Relaxed point defects in Ni3InGa2 (P6/mmm)

Each is one defect in a periodic cell, named by the atoms that it adds and removes. Nearby atoms may have rearranged, and its site needn't be the most stable one. Unless it was free, the lattice is the bulk crystal's, which may come from another functional.

One interstitial H atom (Ga4HIn2Ni6), relaxed in r2SCAN with the lattice free:
13
Lattice="-2.5771 -4.4872 0 -5.1543 0 0 0 0 -7.7451" pbc="T T T"
Ni -2.521 -0.019 -7.629
Ga -5.098 -2.69 -5.806
Ga -2.521 -1.835 -5.806
H -2.521 -0.019 -5.806
Ni -2.521 -0.019 -3.983
Ni -6.386 -2.263 -3.814
Ni -3.809 -2.263 -3.814
In -5.098 -0.019 -3.81
Ga -5.098 -3.075 -1.933
Ga -2.521 -1.45 -1.934
Ni -6.386 -2.263 -0.053
Ni -3.809 -2.263 -0.053
In -5.098 -0.019 -0.057
